Relaxed point defects in Bi2TeS2 (R3m)

Each is one defect in a periodic cell, named by the atoms that it adds and removes. Nearby atoms may have rearranged, and its site needn't be the most stable one. Unless it was free, the lattice is the bulk crystal's, which may come from another functional.

One interstitial H atom (Bi20HS20Te10, charge +1), loosely relaxed in r2SCAN+rVV10:
51
Lattice="-10.3374 3.581 0 -4.135 -4.7747 -9.7242 -6.2025 -5.9683 9.7242" pbc="T T T"
Bi -14.436 -1.206 -9.616
Te -12.379 -2.385 -7.849
Te -8.267 -2.376 -7.849
S -10.347 -3.586 -4.955
S -12.397 -0.025 -4.962
S -8.242 -7.151 -4.944
S -14.495 -3.569 -4.926
S -6.21 -3.58 -4.94
Bi -8.278 -4.738 -3.572
Bi -14.481 -1.172 -3.561
Bi -10.35 -1.215 -3.572
Bi -6.203 -1.168 -3.56
Bi -12.403 -4.773 -3.549
Bi -16.527 -4.642 -3.479
S -18.611 -5.979 -1.761
S -14.467 -5.989 -1.808
S -10.351 -5.97 -1.801
S -6.205 -5.931 -1.789
S -12.415 -2.407 -1.802
S -8.25 -2.372 -1.798
S -4.146 -2.377 -1.797
S -10.332 1.179 -1.78
Bi -16.517 -7.17 0.009
Bi -14.473 -3.606 0.02
Bi -10.344 -3.582 0.038
Bi -6.258 -3.54 -0.002
Bi -12.416 -0.007 0.048
Bi -8.25 0.006 0.032
Bi -12.404 -7.152 0.063
Bi -8.275 -7.167 0.056
Bi -4.149 -0.01 0.072
Te -14.527 -1.179 1.799
Te -10.335 -8.343 1.896
Te -16.536 -4.782 1.851
Te -12.404 -4.756 1.879
Te -8.268 -4.762 1.871
Te -10.33 -1.183 1.864
Te -6.214 -1.19 1.885
Te -2.072 -1.208 1.883
H -13.137 -1.918 3.733
S -14.502 -5.975 4.789
S -10.273 -6.009 4.772
S -6.197 -6.002 4.795
S -8.2 -2.432 4.79
S -12.473 -2.329 4.863
Bi -8.262 -7.228 6.147
Bi -10.094 -3.707 6.213
Bi -14.588 -3.643 6.247
Bi -6.116 -3.575 6.168
S -12.393 -4.784 7.923
S -8.303 -4.747 7.881

One interstitial H atom (Bi20HS20Te10, charge -1), loosely relaxed in r2SCAN+rVV10:
51
Lattice="-10.3374 3.581 0 -4.135 -4.7747 -9.7242 -6.2025 -5.9683 9.7242" pbc="T T T"
Te -12.43 -2.402 -7.852
Te -8.259 -2.409 -7.822
S -8.245 -7.142 -4.88
S -14.481 -3.601 -4.875
S -10.33 -3.599 -4.872
S -6.19 -3.585 -4.883
S -12.406 -0.295 -4.919
Bi -16.536 -4.763 -3.494
Bi -12.401 -4.782 -3.509
Bi -8.254 -4.771 -3.496
Bi -14.486 -1.218 -3.455
Bi -10.328 -1.219 -3.46
Bi -6.228 -1.197 -3.477
S -10.285 1.178 -1.758
S -18.605 -5.969 -1.735
S -6.225 -5.971 -1.722
S -14.477 -5.948 -1.728
S -10.329 -5.948 -1.728
S -12.434 -2.42 -1.718
S -8.27 -2.423 -1.709
S -4.177 -2.412 -1.744
Bi -12.41 -7.196 0.036
Bi -12.399 0.02 0
Bi -8.292 0.009 0.035
Bi -4.112 -0.025 0.024
Bi -0.03 -0.031 -0.017
Bi -16.532 -7.18 0.099
Bi -8.262 -7.151 0.118
Bi -14.458 -3.577 0.112
Bi -10.348 -3.592 0.13
Bi -6.163 -3.545 0.05
Te -10.366 -8.398 1.866
Te -16.524 -4.796 1.928
Te -12.431 -4.775 1.931
Te -8.257 -4.74 1.926
Te -10.341 -1.166 1.895
Te -6.182 -1.175 1.884
Te -2.055 -1.196 1.878
Te -14.426 -1.15 1.884
H -8.273 -7.188 3.584
S -10.605 -5.831 4.779
S -5.94 -5.828 4.778
S -8.26 -2.395 4.831
S -14.516 -5.998 4.855
S -12.386 -2.366 4.859
Bi -8.271 -7.161 5.419
Bi -14.456 -3.574 6.246
Bi -10.344 -3.553 6.244
Bi -6.181 -3.55 6.249
S -12.375 -4.769 7.996
S -8.248 -4.716 7.979

Cl in place of one S atom (Bi20ClS19Te10, charge +1), loosely relaxed in r2SCAN+rVV10:
50
Lattice="-10.3374 3.581 0 -4.135 -4.7747 -9.7242 -6.2025 -5.9683 9.7242" pbc="T T T"
Bi -14.457 -1.212 -9.645
Te -12.392 -2.376 -7.804
Te -8.269 -2.385 -7.808
S -8.273 -7.176 -4.927
S -14.507 -3.602 -4.904
S -10.304 -3.597 -4.907
S -6.222 -3.612 -4.899
Cl -12.402 -0.002 -4.946
Bi -16.556 -4.809 -3.537
Bi -12.414 -4.769 -3.518
Bi -8.29 -4.8 -3.543
Bi -14.604 -1.278 -3.459
Bi -10.193 -1.269 -3.463
Bi -6.154 -1.187 -3.525
S -18.613 -5.973 -1.76
S -14.462 -5.958 -1.76
S -10.352 -5.966 -1.755
S -6.136 -5.944 -1.792
S -12.404 -2.393 -1.759
S -8.322 -2.359 -1.803
S -4.138 -2.391 -1.752
S -10.33 1.199 -1.762
Bi -12.392 -0.002 0.038
Bi -16.533 -7.162 0.066
Bi -8.285 -7.179 0.104
Bi -12.411 -7.147 0.098
Bi -14.453 -3.589 0.075
Bi -10.336 -3.584 0.091
Bi -6.173 -3.578 0.133
Bi -8.265 0.015 0.092
Bi -4.147 -0.013 0.09
Te -10.329 -8.356 1.917
Te -16.534 -4.77 1.912
Te -12.401 -4.784 1.924
Te -8.267 -4.775 1.925
Te -14.453 -1.188 1.91
Te -10.336 -1.182 1.908
Te -6.199 -1.183 1.936
Te -2.062 -1.196 1.898
S -14.443 -5.998 4.829
S -10.33 -5.941 4.816
S -6.213 -5.944 4.823
S -12.419 -2.396 4.798
S -8.276 -2.381 4.816
Bi -14.485 -3.59 6.211
Bi -10.359 -3.54 6.182
Bi -6.195 -3.546 6.187
Bi -8.259 -6.998 6.262
S -8.279 -4.83 7.92
S -12.414 -4.771 7.954

Cl in place of one S atom (Bi20ClS19Te10, charge +1), relaxed in HSE06:
50
Lattice="-10.3374 3.581 0 -4.135 -4.7747 -9.7242 -6.2025 -5.9683 9.7242" pbc="T T T"
Bi -14.454 -1.222 -9.66
Te -12.385 -2.375 -7.856
Te -8.264 -2.384 -7.864
S -8.277 -7.176 -4.884
S -14.514 -3.611 -4.853
S -10.3 -3.605 -4.864
Cl -12.404 -0.004 -4.914
S -6.233 -3.616 -4.847
Bi -16.56 -4.812 -3.516
Bi -12.414 -4.769 -3.492
Bi -8.296 -4.801 -3.524
Bi -6.15 -1.181 -3.501
Bi -14.622 -1.284 -3.442
Bi -10.178 -1.275 -3.447
S -18.614 -5.98 -1.753
S -14.464 -5.958 -1.757
S -6.128 -5.942 -1.791
S -12.405 -2.396 -1.755
S -8.333 -2.354 -1.803
S -10.328 1.198 -1.76
S -10.356 -5.964 -1.749
S -4.141 -2.393 -1.749
Bi -12.39 -0.001 0.015
Bi -16.532 -7.166 0.051
Bi -8.287 -7.182 0.09
Bi -12.409 -7.14 0.083
Bi -14.445 -3.591 0.053
Bi -10.344 -3.585 0.072
Bi -6.165 -3.576 0.118
Bi -8.27 0.016 0.076
Bi -4.146 -0.023 0.074
Te -10.327 -8.351 1.859
Te -16.525 -4.771 1.853
Te -12.396 -4.78 1.878
Te -8.264 -4.772 1.868
Te -14.441 -1.183 1.855
Te -10.346 -1.18 1.859
Te -6.202 -1.178 1.887
Te -2.06 -1.202 1.853
S -12.417 -2.395 4.84
S -14.437 -5.996 4.88
S -10.335 -5.932 4.86
S -6.213 -5.934 4.874
S -8.276 -2.381 4.864
Bi -14.483 -3.584 6.237
Bi -10.361 -3.534 6.203
Bi -6.193 -3.538 6.211
Bi -8.262 -6.984 6.277
S -8.28 -4.84 7.922
S -12.418 -4.775 7.957

Cl in place of one S atom (Bi20ClS19Te10, atomic moments summing to 0.6 μB), relaxed in HSE06:
50
Lattice="-10.3374 3.581 0 -4.135 -4.7747 -9.7242 -6.2025 -5.9683 9.7242" pbc="T T T"
Bi -14.465 -1.22 -9.677
Te -12.396 -2.382 -7.868
Te -8.269 -2.388 -7.881
S -8.275 -7.182 -4.864
Cl -12.392 -0.002 -4.897
S -14.511 -3.612 -4.836
S -10.306 -3.604 -4.847
S -6.227 -3.619 -4.832
Bi -16.568 -4.81 -3.509
Bi -12.417 -4.773 -3.491
Bi -8.296 -4.805 -3.514
Bi -6.156 -1.191 -3.497
Bi -14.615 -1.28 -3.431
Bi -10.19 -1.278 -3.434
S -18.617 -5.984 -1.751
S -14.461 -5.964 -1.751
S -6.133 -5.948 -1.789
S -12.402 -2.394 -1.755
S -8.318 -2.365 -1.798
S -10.336 1.182 -1.754
S -10.353 -5.971 -1.746
S -4.13 -2.407 -1.748
Bi -16.543 -7.167 0.031
Bi -14.457 -3.591 0.04
Bi -12.4 -0.006 0.018
Bi -8.294 -7.184 0.063
Bi -12.421 -7.146 0.058
Bi -10.348 -3.589 0.056
Bi -6.178 -3.579 0.1
Bi -8.276 0.012 0.059
Bi -4.155 -0.021 0.057
Te -10.331 -8.357 1.845
Te -16.531 -4.773 1.839
Te -2.068 -1.201 1.844
Te -12.403 -4.788 1.861
Te -8.269 -4.78 1.854
Te -14.463 -1.191 1.851
Te -10.347 -1.191 1.851
Te -6.207 -1.184 1.874
S -14.437 -6.005 4.896
S -10.328 -5.941 4.878
S -6.215 -5.946 4.896
S -12.425 -2.401 4.858
S -8.278 -2.386 4.877
Bi -14.483 -3.586 6.239
Bi -10.363 -3.543 6.211
Bi -6.201 -3.543 6.219
Bi -8.269 -7 6.294
S -8.282 -4.832 7.932
S -12.414 -4.783 7.965
